Relaxed point defects in CsCuPdS5 (P21/m)

Each is one defect in a periodic cell, named by the atoms that it adds and removes. Nearby atoms may have rearranged, and its site needn't be the most stable one. Unless it was free, the lattice is the bulk crystal's, which may come from another functional.

Cu in place of one S atom (Cs8Cu9Pd8S39, charge -4, atomic moments summing to 0.8 μB), loosely relaxed in r2SCAN+rVV10:
64
Lattice="-4.3568 6.8346 -8.7281 -4.3568 -6.8346 -8.7281 -12.2629 0 -0.0574" pbc="T T T"
Cu -18.342 -0.1 -17.149
S -16.609 -0.094 -15.785
S -10.547 0.176 -15.66
Cs -7.521 1.792 -14.379
S -8.109 -1.617 -14.261
S -14.106 -1.862 -14.123
Cs -14.411 1.646 -13.769
Cs -17.273 -1.629 -12.702
Cs -11.098 -1.705 -12.567
S -17.377 1.812 -12.05
S -11.114 1.662 -11.934
S -14.927 -3.212 -10.502
S -15.043 0.05 -10.535
S -8.881 -3.311 -10.416
S -8.81 -0.107 -10.41
S -14.88 3.493 -10.448
S -8.842 3.518 -10.419
S -13.76 -1.536 -10.178
S -13.174 4.642 -10.224
S -11.568 -5.209 -9.951
S -5.583 -4.986 -10
S -7.547 -1.737 -10.02
S -5.496 1.81 -9.993
S -7.535 5.112 -10.021
S -11.546 1.613 -9.941
Cu -7.78 1.718 -9.662
Cu -7.83 -5.112 -9.643
Cu -13.889 1.672 -9.551
Cu -13.731 -4.639 -9.206
Pd -10.561 -3.464 -8.755
Pd -4.399 -3.313 -8.754
Pd -4.419 0.095 -8.753
Pd -4.387 3.512 -8.764
Pd -4.586 -6.677 -8.692
Pd -10.479 -0.091 -8.713
Pd -10.489 6.751 -8.681
Pd -10.412 3.293 -8.647
Cu -12.603 4.795 -8.096
Cu -13.26 -1.69 -7.925
Cu -7.132 5.167 -7.755
Cu -7.165 -1.683 -7.748
S -15.554 -1.585 -7.579
S -15.621 5.234 -7.619
S -7.42 -5.012 -7.367
S -12.525 -3.688 -7.41
S -9.451 -1.812 -7.445
S -13.368 1.593 -7.358
S -7.368 1.769 -7.393
S -9.392 5.046 -7.404
S -6.084 0.14 -7.056
S -6.053 -3.465 -7.023
S -12.138 -0.066 -7.022
S -6.05 3.364 -7.028
S -12.053 3.115 -6.86
S -3.633 -1.616 -5.504
S -9.819 -1.808 -5.436
Cs -3.783 1.787 -4.923
Cs -9.854 1.562 -4.643
Cs -6.686 -1.745 -3.941
Cs -12.786 -1.577 -3.74
S -13.13 1.842 -3.342
S -6.713 1.683 -3.228
S -4.48 -0.112 -1.661
S -10.727 0.454 -1.479

Pd in place of one Cs atom (Cs7Cu8Pd9S40, charge +1), loosely relaxed in r2SCAN+rVV10:
64
Lattice="-4.3568 6.8346 -8.7281 -4.3568 -6.8346 -8.7281 -12.2629 0 -0.0574" pbc="T T T"
S -16.464 0.077 -15.869
S -10.319 -0.031 -15.739
S -14.195 -1.757 -14.448
S -8.137 -1.734 -14.231
Cs -14.226 1.687 -13.638
Pd -9.374 3.209 -13.139
Cs -17.31 -1.688 -12.738
Cs -11.157 -1.619 -12.602
S -11.007 1.763 -12.287
S -17.207 1.647 -11.971
S -8.704 3.464 -10.736
S -8.67 -0.18 -10.48
S -14.943 3.466 -10.464
S -15.056 -3.359 -10.359
S -8.768 -3.348 -10.401
S -14.974 -0.151 -10.405
S -11.412 1.681 -10.244
S -7.51 5.173 -10.248
S -11.571 -5.088 -10.034
S -13.731 -1.781 -9.99
S -7.437 -1.796 -9.974
S -13.686 5.081 -10.042
S -5.365 1.647 -9.948
Cu -13.754 1.657 -9.87
S -5.402 -5.17 -9.844
Cu -7.667 1.689 -9.802
Cu -13.891 -5.149 -9.692
Cu -7.702 -5.122 -9.538
Pd -10.432 3.434 -9.01
Pd -10.394 -0.033 -8.887
Pd -10.479 -3.432 -8.759
Pd -16.59 3.356 -8.773
Pd -16.594 6.762 -8.752
Pd -4.35 -0.045 -8.635
Pd -4.335 -3.508 -8.544
Cu -7.084 5.067 -7.946
Cu -13.246 -1.732 -7.752
Cu -13.218 5.089 -7.819
Cu -7.058 -1.803 -7.681
S -9.393 5.114 -7.688
S -13.296 1.709 -7.634
S -9.402 -1.735 -7.548
S -7.335 1.705 -7.497
S -15.524 5.056 -7.508
S -13.43 -5.168 -7.447
S -15.561 -1.774 -7.371
S -7.241 -5.253 -7.252
S -11.996 3.307 -7.265
S -12.055 0.085 -7.198
S -12.136 -3.555 -7.077
S -6.032 3.285 -7.071
S -6.069 0.097 -7.029
S -5.97 -3.606 -6.776
S -9.959 -1.695 -5.607
S -3.773 -1.844 -5.281
Cs -9.851 1.727 -4.865
Cs -3.617 1.681 -4.934
Cs -12.872 -1.784 -3.939
Cs -7.112 -1.321 -3.802
S -6.711 1.898 -3.268
S -12.887 1.713 -3.149
S -4.424 -0.033 -1.769
S -10.596 -0.146 -1.723
Pd -6.112 0.007 -0.129

Pd in place of one Cs atom (Cs7Cu8Pd9S40, charge -1), loosely relaxed in r2SCAN+rVV10:
64
Lattice="-4.3568 6.8346 -8.7281 -4.3568 -6.8346 -8.7281 -12.2629 0 -0.0574" pbc="T T T"
S -16.476 0.068 -15.833
S -10.307 0.08 -15.753
S -14.226 -1.714 -14.292
S -8.132 -1.705 -14.255
Cs -14.12 1.697 -13.648
Pd -9.041 3.141 -12.837
Cs -17.321 -1.707 -12.702
Cs -11.136 -1.632 -12.618
S -10.889 1.771 -12.144
S -17.153 1.641 -11.994
S -14.965 -3.361 -10.455
S -8.743 -0.109 -10.485
S -14.95 3.473 -10.494
S -8.734 3.523 -10.545
S -8.797 -3.323 -10.446
S -14.944 -0.157 -10.43
S -11.45 1.717 -10.163
S -13.693 5.089 -10.059
S -5.415 -5.151 -9.968
S -11.545 -5.129 -10.029
S -13.675 -1.772 -10.03
S -7.51 -1.728 -10.011
S -5.358 1.649 -9.971
S -7.472 5.179 -10.038
Cu -13.767 1.675 -9.861
Cu -7.668 1.713 -9.77
Cu -13.874 -5.17 -9.711
Cu -7.731 -5.134 -9.701
Pd -10.444 -0.011 -8.853
Pd -10.481 -3.435 -8.776
Pd -16.586 3.373 -8.785
Pd -10.397 3.384 -8.81
Pd -16.594 6.807 -8.794
Pd -4.362 -3.46 -8.699
Pd -4.341 -0.061 -8.678
Cu -13.266 -1.765 -7.772
Cu -13.227 5.1 -7.822
Cu -7.053 5.116 -7.789
Cu -7.099 -1.777 -7.749
S -13.405 1.687 -7.598
S -13.43 -5.173 -7.457
S -9.436 -1.716 -7.543
S -7.286 1.689 -7.49
S -15.542 5.1 -7.542
S -9.373 5.127 -7.543
S -7.282 -5.201 -7.45
S -15.563 -1.795 -7.445
S -12.134 0.081 -7.182
S -12.134 -3.568 -7.087
S -12.128 3.285 -7.144
S -5.998 3.284 -7.05
S -6.017 -3.59 -7.009
S -6.038 0.06 -7.035
S -9.997 -1.706 -5.591
S -3.857 -1.873 -5.361
Cs -3.635 1.633 -4.928
Cs -9.835 1.722 -4.934
Cs -12.984 -1.818 -3.954
Cs -7.041 -1.478 -3.865
S -12.856 1.677 -3.278
S -6.708 1.829 -3.275
S -10.598 -0.136 -1.77
S -4.442 -0.108 -1.742
Pd -6.111 -0.018 -0.072

Pd in place of one Cs atom (Cs7Cu8Pd9S40, charge -3), loosely relaxed in r2SCAN+rVV10:
64
Lattice="-4.3568 6.8346 -8.7281 -4.3568 -6.8346 -8.7281 -12.2629 0 -0.0574" pbc="T T T"
S -16.501 0.122 -15.839
S -10.272 0.117 -15.717
S -14.21 -1.68 -14.253
S -8.117 -1.705 -14.22
Cs -14.385 1.707 -13.562
S -6.75 1.664 -12.899
Cs -11.073 -1.676 -12.624
Cs -17.373 -1.385 -12.627
Pd -9.063 1.724 -12.248
S -11.294 1.712 -12.006
Cu -7.088 1.675 -10.587
S -14.935 -3.296 -10.497
S -14.849 -0.083 -10.452
S -8.787 3.42 -10.462
S -8.78 -3.335 -10.422
S -8.781 -0.026 -10.436
S -14.84 3.506 -10.444
S -17.232 1.72 -10.154
S -13.599 -1.739 -10.072
S -13.595 5.167 -10.064
S -11.542 -5.118 -10.036
S -5.391 -5.124 -9.972
S -7.477 -1.763 -10.025
S -7.466 5.205 -10.028
S -11.522 1.702 -9.935
Cu -13.876 -5.121 -9.743
Cu -13.794 1.707 -9.653
Cu -7.693 -5.122 -9.629
Pd -16.568 -6.822 -8.784
Pd -10.465 -6.818 -8.77
Pd -16.575 -3.421 -8.785
Pd -10.462 -3.422 -8.77
Pd -16.492 -0.024 -8.771
Pd -16.485 3.449 -8.759
Pd -10.463 0.002 -8.732
Pd -10.467 3.411 -8.749
Cu -13.228 -1.708 -7.793
Cu -7.015 -1.74 -7.79
Cu -13.23 5.133 -7.784
Cu -7.016 5.17 -7.797
S -7.261 1.715 -7.673
S -13.445 -5.115 -7.497
S -15.52 -1.739 -7.512
S -9.354 -1.737 -7.502
S -15.521 5.169 -7.503
S -9.359 5.16 -7.517
S -7.215 -5.121 -7.377
S -13.439 1.71 -7.39
S -12.137 -3.528 -7.119
S -6 0.145 -7.124
S -6.004 3.287 -7.122
S -5.917 -3.521 -6.991
S -12.162 0.081 -6.999
S -12.159 3.34 -7.006
S -9.857 -1.744 -5.514
S -3.765 -1.703 -5.503
Cs -9.77 1.707 -4.994
Cs -3.687 1.712 -4.871
Cs -13.028 -2.095 -3.903
Cs -6.716 -1.741 -3.897
S -12.852 1.699 -3.293
S -6.733 1.709 -3.295
S -10.573 -0.113 -1.771
S -4.425 -0.076 -1.697

Pd in place of one Cs atom (Cs7Cu8Pd9S40, charge -2, atomic moments summing to 0.8 μB), loosely relaxed in r2SCAN+rVV10:
64
Lattice="-4.3568 6.8346 -8.7281 -4.3568 -6.8346 -8.7281 -12.2629 0 -0.0574" pbc="T T T"
S -16.506 0.119 -15.808
S -10.282 0.118 -15.743
S -14.224 -1.675 -14.241
S -8.117 -1.699 -14.25
Cs -14.355 1.71 -13.563
S -6.675 1.701 -12.663
Cs -11.087 -1.681 -12.649
Cs -17.359 -1.445 -12.613
Pd -9.002 1.719 -12.172
S -11.253 1.71 -11.993
S -14.926 -3.307 -10.503
S -14.807 -0.105 -10.457
S -14.81 3.524 -10.454
S -8.816 -3.349 -10.43
S -8.813 -0.062 -10.429
S -8.82 3.488 -10.426
Cu -7.071 1.704 -10.35
S -17.148 1.711 -10.201
S -13.579 -1.766 -10.064
S -13.581 5.186 -10.065
S -11.564 -5.126 -10.012
S -5.399 -5.125 -9.99
S -7.522 -1.77 -10.038
S -7.52 5.197 -10.038
S -11.506 1.71 -9.931
Cu -13.888 -5.125 -9.712
Cu -7.697 -5.124 -9.654
Cu -13.774 1.709 -9.676
Pd -10.483 -6.816 -8.754
Pd -16.579 -3.421 -8.806
Pd -10.479 -3.436 -8.759
Pd -16.463 -0.032 -8.794
Pd -16.468 3.454 -8.794
Pd -10.473 -0.008 -8.723
Pd -10.475 3.432 -8.721
Cu -7.037 -1.761 -7.808
Cu -13.222 -1.715 -7.787
S -7.255 1.707 -7.824
Cu -13.222 5.135 -7.787
Cu -7.035 5.18 -7.809
S -13.456 -5.122 -7.46
S -15.518 -1.746 -7.53
S -9.373 -1.747 -7.501
S -15.519 5.167 -7.53
S -9.375 5.169 -7.499
S -7.231 -5.125 -7.396
S -13.441 1.708 -7.402
S -6.01 0.135 -7.214
S -6.012 3.284 -7.216
S -12.143 -3.533 -7.088
S -5.924 -3.532 -7.016
S -12.16 0.084 -7.006
S -12.165 3.336 -7.008
S -9.863 -1.742 -5.515
S -3.766 -1.727 -5.523
Cs -9.752 1.711 -5.016
Cs -3.71 1.707 -4.887
Cs -13.005 -1.988 -3.895
Cs -6.731 -1.739 -3.92
S -12.853 1.708 -3.308
S -6.752 1.707 -3.266
S -10.571 -0.109 -1.777
S -4.463 -0.066 -1.698
Pd -12.217 0.013 -0.073

Pd in place of one Cu atom (Cs8Cu7Pd9S40, charge +1), loosely relaxed in r2SCAN+rVV10:
64
Lattice="-4.3568 6.8346 -8.7281 -4.3568 -6.8346 -8.7281 -12.2629 0 -0.0574" pbc="T T T"
Pd -20.961 0.004 -17.502
S -16.495 0.102 -15.813
S -10.37 0.096 -15.775
S -14.254 -1.708 -14.317
S -8.071 -1.686 -14.231
Cs -14.235 1.714 -13.603
Cs -8.075 1.712 -13.625
Cs -17.262 -1.72 -12.659
Cs -11.204 -1.732 -12.646
S -11.118 1.705 -12.023
S -17.379 1.71 -11.886
S -8.857 -0.197 -10.563
S -8.868 3.613 -10.56
S -8.83 -3.366 -10.45
S -14.964 -3.318 -10.466
S -14.985 -0.105 -10.434
S -14.984 3.519 -10.437
S -13.696 -1.704 -10.07
S -7.57 -1.738 -10.084
S -11.556 1.709 -10.05
S -13.694 5.122 -10.074
S -7.57 5.151 -10.081
S -11.558 -5.123 -10.026
S -5.416 -5.123 -9.961
S -5.46 1.711 -9.862
Cu -13.871 -5.129 -9.739
Cu -7.726 -5.132 -9.673
Cu -13.874 1.707 -9.727
Pd -7.804 1.703 -9.531
Pd -16.606 -3.422 -8.768
Pd -10.493 -3.422 -8.774
Pd -10.44 0.025 -8.819
Pd -10.45 3.396 -8.813
Pd -4.378 -0.052 -8.674
Pd -4.372 3.462 -8.668
Cu -13.206 -1.71 -7.84
Cu -7.092 -1.706 -7.818
Cu -13.205 5.124 -7.844
Cu -7.096 5.123 -7.815
S -9.409 -1.707 -7.558
S -9.411 5.128 -7.556
S -13.423 -5.127 -7.487
S -15.514 -1.725 -7.521
S -13.382 1.705 -7.496
S -15.512 5.142 -7.524
S -7.292 -5.129 -7.437
S -7.242 1.704 -7.365
S -12.143 -3.52 -7.081
S -12.098 0.099 -7.12
S -12.103 3.317 -7.118
S -6.016 -3.516 -7.043
S -5.996 0.063 -6.976
S -5.999 3.352 -6.983
S -9.889 -1.701 -5.59
S -3.716 -1.731 -5.5
Cs -9.818 1.713 -4.881
Cs -3.645 1.711 -4.864
Cs -12.902 -1.692 -3.932
Cs -6.837 -1.686 -3.906
S -12.844 1.712 -3.256
S -6.723 1.712 -3.268
S -10.605 -0.099 -1.744
S -4.474 -0.059 -1.732
Pd -6.135 0.002 -0.056

Pd in place of one S atom (Cs8Cu8Pd9S39, charge +2), loosely relaxed in r2SCAN+rVV10:
64
Lattice="-4.3568 6.8346 -8.7281 -4.3568 -6.8346 -8.7281 -12.2629 0 -0.0574" pbc="T T T"
S -16.53 0.1 -15.813
S -10.402 0.113 -15.769
S -14.275 -1.712 -14.289
S -8.128 -1.688 -14.243
Cs -14.043 1.7 -13.88
Cs -7.962 1.711 -13.561
Cs -17.308 -1.688 -12.652
Cs -11.198 -1.716 -12.61
S -11.087 1.701 -12.018
Pd -16.045 1.692 -11.649
S -15.019 -3.368 -10.459
S -8.853 -3.314 -10.453
S -8.82 -0.111 -10.459
S -8.821 3.528 -10.459
S -15.017 -0.052 -10.397
S -14.997 3.48 -10.428
S -13.736 -1.809 -10.097
S -13.718 5.242 -10.102
S -11.566 -5.119 -10.024
S -5.466 -5.123 -10.001
S -7.561 -1.72 -10.043
S -11.524 1.712 -10.046
S -5.437 1.711 -9.967
S -7.56 5.137 -10.04
Cu -13.854 -5.152 -9.759
Cu -13.789 1.712 -9.779
Cu -7.773 -5.134 -9.746
Cu -7.748 1.707 -9.679
Pd -10.513 -3.413 -8.775
Pd -10.485 0.003 -8.79
Pd -10.486 3.418 -8.785
Pd -4.402 -6.821 -8.731
Pd -4.403 -3.432 -8.731
Pd -4.427 -0.05 -8.665
Pd -4.401 3.457 -8.675
Cu -13.285 -1.711 -7.859
Cu -13.265 5.135 -7.873
Cu -7.124 -1.702 -7.809
Cu -7.119 5.133 -7.794
S -13.453 -5.134 -7.501
S -7.303 -5.125 -7.509
S -15.596 -1.742 -7.537
S -9.44 -1.717 -7.528
S -13.42 1.709 -7.533
S -7.301 1.717 -7.467
S -9.436 5.13 -7.527
S -15.588 5.153 -7.542
S -12.185 -3.518 -7.093
S -12.172 0.092 -7.136
S -12.17 3.326 -7.133
S -6.051 -3.524 -7.047
S -6.068 0.096 -7.009
S -6.048 3.332 -7.021
S -9.909 -1.713 -5.56
S -3.774 -1.726 -5.511
Cs -9.831 1.703 -4.925
Cs -3.692 1.711 -4.894
Cs -12.955 -1.727 -3.925
Cs -6.836 -1.719 -3.881
S -12.889 1.712 -3.296
S -6.734 1.702 -3.259
S -10.681 -0.066 -1.751
S -4.497 -0.111 -1.734
Pd -6.146 0.004 -0.042

Pd in place of one S atom (Cs8Cu8Pd9S39, charge -2, atomic moments summing to 1.6 μB), loosely relaxed in r2SCAN+rVV10:
64
Lattice="-4.3568 6.8346 -8.7281 -4.3568 -6.8346 -8.7281 -12.2629 0 -0.0574" pbc="T T T"
S -16.687 0.066 -15.851
S -10.34 0.076 -15.778
S -14.187 -1.753 -14.18
S -8.13 -1.747 -14.246
Cs -14.302 1.688 -13.813
Cs -8.061 1.692 -13.557
Cs -17.283 -1.69 -12.712
Cs -11.124 -1.731 -12.569
S -17.258 1.69 -12.041
S -11.151 1.693 -11.983
S -14.931 -3.295 -10.533
S -14.975 -0.089 -10.493
S -14.983 3.477 -10.511
S -8.823 -3.347 -10.387
S -8.812 -0.127 -10.408
S -8.829 3.506 -10.396
Cu -13.824 -5.133 -10.081
S -13.669 -1.671 -10.084
S -13.69 5.068 -10.094
S -5.392 -5.153 -9.996
S -11.577 -5.142 -9.972
S -7.531 -1.742 -10.012
S -11.565 1.695 -9.988
S -5.456 1.681 -10.002
S -7.529 5.109 -10.014
Cu -7.694 -5.148 -9.705
Cu -13.886 1.699 -9.705
Cu -7.754 1.692 -9.678
Pd -16.552 -6.83 -8.779
Pd -16.525 -3.478 -8.758
Pd -10.549 -3.416 -8.712
Pd -10.49 -0.025 -8.732
Pd -4.367 -0.009 -8.735
Pd -10.496 3.403 -8.716
Pd -4.374 3.377 -8.742
Pd -10.553 6.794 -8.721
Cu -13.231 -1.686 -7.859
Cu -13.247 5.061 -7.864
Cu -7.132 -1.755 -7.744
Cu -7.122 5.111 -7.748
S -15.558 5.075 -7.556
Pd -13.959 -5.131 -7.548
S -15.545 -1.69 -7.533
S -7.264 -5.148 -7.445
S -9.433 -1.737 -7.444
S -13.429 1.694 -7.449
S -7.296 1.681 -7.436
S -9.429 5.122 -7.449
S -12.31 -3.519 -7.108
S -12.164 0.073 -7.062
S -12.17 3.317 -7.051
S -5.994 -3.539 -7.027
S -6.023 0.067 -7.042
S -6.024 3.294 -7.034
S -3.771 -1.701 -5.496
S -9.823 -1.699 -5.443
Cs -9.808 1.695 -4.962
Cs -3.693 1.686 -4.823
Cs -12.932 -1.754 -3.987
Cs -6.761 -1.714 -3.84
S -12.834 1.686 -3.309
S -6.721 1.704 -3.25
S -10.59 -0.135 -1.78
S -4.461 -0.115 -1.658

Pd in place of one S atom (Cs8Cu8Pd9S39, charge -4), loosely relaxed in r2SCAN+rVV10:
64
Lattice="-4.3568 6.8346 -8.7281 -4.3568 -6.8346 -8.7281 -12.2629 0 -0.0574" pbc="T T T"
S -16.502 0.037 -15.81
S -10.363 0.104 -15.764
S -14.186 -1.741 -14.296
S -7.965 -1.713 -14.229
Cs -14.253 1.653 -13.59
Cs -7.967 1.647 -13.491
Cs -11.051 -1.793 -12.637
Cs -17.194 -1.683 -12.597
S -11.209 1.763 -12.051
S -17.177 1.918 -11.576
S -15.57 3.076 -10.672
S -8.965 0.053 -10.573
S -8.845 -3.337 -10.53
S -14.693 -0.288 -10.542
S -8.891 3.6 -10.547
S -14.921 -3.452 -10.434
S -7.103 -0.731 -10.17
S -13.53 5.098 -10.176
S -13.499 -1.953 -10.108
S -11.696 1.799 -10.07
S -7.586 5.173 -10.117
S -5.448 -5.159 -9.963
S -11.593 -5.15 -10.037
Cu -7.772 -5.027 -9.652
Cu -14.084 1.695 -9.69
Cu -13.889 -5.235 -9.638
Pd -5.8 1.191 -9.502
Cu -8.37 1.857 -9.288
Pd -10.469 -3.452 -8.86
Pd -10.547 0.048 -8.848
Pd -10.573 3.48 -8.826
Pd -16.601 6.784 -8.801
Pd -16.577 -3.51 -8.741
Pd -16.131 -0.264 -8.641
Pd -4.493 3.227 -8.582
Cu -7.003 -1.648 -7.974
Cu -13.094 -1.82 -7.853
Cu -13.207 5.071 -7.943
Cu -7.093 5.191 -7.888
S -9.326 -1.682 -7.761
S -15.525 5.083 -7.585
S -9.417 5.148 -7.562
S -13.5 1.705 -7.493
S -13.388 -5.158 -7.421
S -7.3 -5.119 -7.435
S -15.341 -1.999 -7.39
S -5.716 0.105 -7.341
S -7.751 1.998 -7.209
S -12.016 -3.593 -7.052
S -6.051 -3.467 -7.09
S -12.182 0.075 -7.133
S -12.179 3.292 -7.089
S -6.186 3.369 -6.983
S -9.75 -1.76 -5.748
S -3.538 -1.881 -5.333
Cs -3.854 1.709 -4.882
Cs -9.986 1.626 -4.834
Cs -6.759 -1.644 -4.054
Cs -12.781 -1.643 -3.987
S -6.984 1.634 -3.323
S -12.986 1.728 -3.295
S -10.549 -0.207 -1.723
S -4.459 -0.008 -1.73
Pd -6.129 0.015 -0.051

Pd in place of one S atom (Cs8Cu8Pd9S39, charge +1, atomic moments summing to 0.8 μB), loosely relaxed in r2SCAN+rVV10:
64
Lattice="-4.3568 6.8346 -8.7281 -4.3568 -6.8346 -8.7281 -12.2629 0 -0.0574" pbc="T T T"
S -16.536 0.097 -15.808
S -10.4 0.106 -15.772
S -14.288 -1.708 -14.268
S -8.143 -1.691 -14.238
Cs -14.035 1.706 -13.887
Cs -7.971 1.71 -13.562
Cs -17.315 -1.696 -12.647
Cs -11.198 -1.715 -12.611
S -11.081 1.704 -12.017
Pd -16.063 1.703 -11.69
S -15.011 -3.35 -10.467
S -8.857 -3.314 -10.455
S -8.83 -0.105 -10.46
S -14.993 3.491 -10.457
S -8.827 3.521 -10.458
S -15.006 -0.069 -10.444
S -13.701 -1.807 -10.089
S -13.693 5.233 -10.085
S -11.567 -5.128 -10.017
S -5.452 -5.126 -10.004
S -7.571 -1.717 -10.036
S -11.537 1.706 -10.042
S -5.424 1.709 -9.976
S -7.569 5.135 -10.033
Cu -13.866 -5.134 -9.76
Cu -7.764 -5.127 -9.754
Cu -13.815 1.71 -9.786
Cu -7.73 1.707 -9.712
Pd -10.513 -3.411 -8.77
Pd -10.494 -0.006 -8.787
Pd -10.492 3.419 -8.784
Pd -4.392 -6.821 -8.73
Pd -4.393 -3.426 -8.731
Pd -4.4 -0.029 -8.675
Pd -4.396 3.452 -8.689
Cu -13.277 -1.71 -7.853
Cu -13.265 5.125 -7.853
Cu -7.13 -1.709 -7.792
Cu -7.128 5.129 -7.783
S -13.453 -5.131 -7.504
S -7.297 -5.127 -7.513
S -15.591 -1.73 -7.535
S -9.45 -1.711 -7.512
S -13.439 1.708 -7.527
S -7.304 1.711 -7.473
S -15.587 5.148 -7.541
S -9.447 5.125 -7.512
S -12.185 -3.516 -7.086
S -12.172 0.098 -7.121
S -12.169 3.315 -7.12
S -6.048 -3.522 -7.049
S -6.055 0.091 -7.024
S -6.045 3.329 -7.032
S -9.93 -1.711 -5.54
S -3.786 -1.722 -5.504
Cs -9.828 1.707 -4.92
Cs -3.695 1.711 -4.897
Cs -12.96 -1.726 -3.918
Cs -6.841 -1.715 -3.884
S -12.878 1.705 -3.304
S -6.729 1.703 -3.257
S -10.659 -0.072 -1.746
S -4.5 -0.105 -1.728
Pd -6.153 -0.005 -0.037

Pd in place of one S atom (Cs8Cu8Pd9S39, charge -1, atomic moments summing to 0.8 μB), loosely relaxed in r2SCAN+rVV10:
64
Lattice="-4.3568 6.8346 -8.7281 -4.3568 -6.8346 -8.7281 -12.2629 0 -0.0574" pbc="T T T"
Pd -20.919 0.006 -17.492
Pd -14.889 -0.021 -17.448
S -16.626 0.046 -15.842
S -10.341 0.078 -15.758
S -14.178 -1.756 -14.217
S -8.131 -1.738 -14.247
Cs -14.285 1.693 -13.772
Cs -8.036 1.696 -13.573
Cs -17.281 -1.699 -12.723
Cs -11.135 -1.736 -12.574
S -17.252 1.692 -12.017
S -11.125 1.686 -11.987
S -14.965 -3.307 -10.499
S -14.997 -0.096 -10.488
S -14.996 3.479 -10.486
S -8.834 -3.346 -10.394
S -8.819 -0.123 -10.423
S -8.828 3.509 -10.418
Cu -13.842 -5.14 -10.054
S -13.7 -1.685 -10.079
S -13.7 5.07 -10.083
S -11.587 -5.145 -9.958
S -5.396 -5.145 -9.967
S -7.543 -1.739 -10.02
S -11.561 1.689 -10
S -5.447 1.691 -9.983
S -7.543 5.121 -10.017
Cu -7.72 -5.147 -9.673
Cu -13.886 1.692 -9.719
Cu -7.753 1.695 -9.69
Pd -16.566 -3.455 -8.765
Pd -10.528 -3.441 -8.715
Pd -10.49 -0.029 -8.748
Pd -4.386 -0.017 -8.736
Pd -10.491 3.397 -8.733
Pd -4.383 3.394 -8.731
Cu -13.226 -1.692 -7.862
Cu -13.234 5.064 -7.86
Cu -7.122 -1.744 -7.758
Cu -7.114 5.12 -7.758
Pd -13.895 -5.151 -7.511
S -15.551 -1.698 -7.548
S -9.437 -1.744 -7.479
S -13.422 1.689 -7.464
S -15.552 5.082 -7.549
S -9.435 5.124 -7.481
S -7.258 -5.146 -7.433
S -7.3 1.689 -7.444
S -12.27 -3.511 -7.115
S -12.154 0.075 -7.072
S -12.16 3.307 -7.067
S -5.985 -3.533 -7.032
S -6.029 0.075 -7.037
S -6.027 3.302 -7.034
S -9.827 -1.696 -5.487
S -3.777 -1.704 -5.519
Cs -9.807 1.695 -4.943
Cs -3.693 1.695 -4.828
Cs -12.93 -1.752 -3.996
Cs -6.781 -1.723 -3.845
S -12.847 1.692 -3.275
S -6.714 1.689 -3.22
S -10.605 -0.142 -1.771
S -4.478 -0.109 -1.669

Pd in place of one S atom (Cs8Cu8Pd9S39, charge -3, atomic moments summing to 2.4 μB), loosely relaxed in r2SCAN+rVV10:
64
Lattice="-4.3568 6.8346 -8.7281 -4.3568 -6.8346 -8.7281 -12.2629 0 -0.0574" pbc="T T T"
Pd -14.905 -0.034 -17.431
S -16.697 0.066 -15.846
S -10.354 0.078 -15.776
S -8.101 -1.756 -14.208
S -14.186 -1.725 -14.141
Cs -14.319 1.703 -13.816
Cs -8.068 1.696 -13.574
Cs -17.276 -1.702 -12.696
Cs -11.098 -1.73 -12.587
S -17.269 1.681 -12.056
S -11.164 1.684 -11.995
S -14.907 -3.298 -10.566
S -14.977 -0.091 -10.491
S -14.959 3.472 -10.506
S -8.838 -3.345 -10.372
S -8.816 -0.122 -10.4
S -8.813 3.509 -10.401
Cu -13.817 -5.136 -10.107
S -13.656 -1.666 -10.105
S -13.65 5.056 -10.099
S -5.419 -5.153 -10.047
S -11.581 -5.145 -9.969
S -7.54 -1.745 -10.008
S -11.57 1.679 -9.992
S -5.456 1.675 -10.01
S -7.524 5.119 -10.006
Cu -7.701 -5.138 -9.689
Cu -13.876 1.691 -9.709
Cu -7.744 1.695 -9.685
Pd -16.5 -6.778 -8.757
Pd -16.5 -3.504 -8.763
Pd -16.62 3.37 -8.791
Pd -10.571 -3.414 -8.7
Pd -10.495 -0.03 -8.728
Pd -4.369 -0.009 -8.732
Pd -10.49 3.398 -8.71
Cu -13.236 -1.692 -7.872
Cu -13.259 5.058 -7.857
Cu -7.133 -1.755 -7.744
Cu -7.143 5.12 -7.732
Pd -14.005 -5.153 -7.583
S -15.541 -1.685 -7.533
S -15.558 5.075 -7.536
S -7.279 -5.146 -7.428
S -9.436 -1.74 -7.437
S -13.44 1.68 -7.446
S -7.3 1.686 -7.436
S -9.437 5.132 -7.42
S -12.35 -3.534 -7.096
S -12.168 0.063 -7.063
S -6.003 -3.541 -7.029
S -6.026 0.068 -7.042
S -12.188 3.312 -7.047
S -6.031 3.304 -7.036
S -3.742 -1.681 -5.483
S -9.831 -1.689 -5.435
Cs -9.818 1.711 -4.976
Cs -3.7 1.696 -4.82
Cs -12.92 -1.752 -3.958
Cs -6.739 -1.724 -3.846
S -12.84 1.684 -3.369
S -6.729 1.699 -3.253
S -10.55 -0.144 -1.82
S -4.466 -0.108 -1.646
